Computed properties of BaLaV2O5 (P4/mmm)

This crystal was built from BaLaTi2O5 (P4/mmm; itself a constructed crystal) by replacing Ti by V.

How was it computed?
Structure relaxed by r2SCAN in our DFT code. Also run on that structure: the hybrid HSE06 (our DFT code) and PBEsol+SOC (VASP). Relaxed separately: PBEsol (our DFT code).

Computing times, on virtual CPUs of a shared AMD EPYC server
Method | k-points | One run
r2SCAN (our DFT code) | 8×8×4 | 90 s on 1 CPU
PBEsol (our DFT code) | 8×8×4 | 58 s on 1 CPU
PBEsol+SOC (VASP) | 8×8×4 | not given
r2SCAN+D3(BJ)-ATM (our DFT code) | 8×8×4 | 60 s on 1 CPU
MS1 (VASP) | 8×8×4 | not given
HSE06 (our DFT code) | 8×8×4 | 2.2 min on 8 CPUs
PBEsol+DMFT (w2dynamics) | 10×10×6 | not given
One run is the wall time to compute the 9-atom cell from scratch, at fixed geometry with those k-points, plus any analysis of its bands, orbitals and charges, which differs between methods. DMFT's k-points and times are for primitive cells, which can have fewer atoms, and one run covers its bands and all the iterations of its loop.

r2SCAN tends to overstate a metal's moments. HSE06 tends to make a metal's bands too wide and its moments too large, so a GGA is often nearer to measurement. The density of states is a broadened average over interpolated bands, and can be 20% or more from the value at the Fermi level itself. The spins were started parallel, and another order may lie lower.

Where are the atoms?
{"space_group": "P4/mmm (No. 123)", "abc_angstrom": [3.961, 3.961, 7.661], "angles": [90, 90, 90], "sites": [["O", "1c", 0.5, 0.5, 0], ["O", "4i", 0, 0.5, 0.2874], ["V", "2h", 0.5, 0.5, 0.2599], ["Ba", "1a", 0, 0, 0], ["La", "1b", 0, 0, 0.5]]}

What does the calculation predict?
Property | Method and value
Formation energy (eV/atom) | r2SCAN gives −2.937
Spin moment per atom (μB) | r2SCAN gives 0.49, HSE06 gives 0.55, PBEsol gives 0.12, PBEsol+SOC gives 0.38
Volume per atom (Å³) | r2SCAN gives 13.36
Density of states at E_F (states/eV per atom) | r2SCAN gives 0.62, HSE06 gives 0.08, PBEsol gives 0.62, PBEsol+SOC gives 0.80

It has no band gap in r2SCAN, and the states at the Fermi level are mainly V d. It has none in HSE06 either. Dynamical mean-field theory (PBEsol+DMFT in w2dynamics; U = 5.8 eV and J = 0.64 eV on V d; a static U of 8 eV on O p; no 4f states) describes the paramagnet at 600 K. Such results depend on U and J, and some true Mott insulators stay metals. The paramagnet is a metal whose quasiparticles are damped, so its mass enhancement is rough. It has a mass enhancement of 4.6 and unscreened d moments of up to 2.0 μB.

What is known of its stability?
At 0 K, the machine-learned potential MACE-MPA-0 finds it unstable, with imaginary vibration in a supercell of 36 atoms (down to 365i cm⁻¹).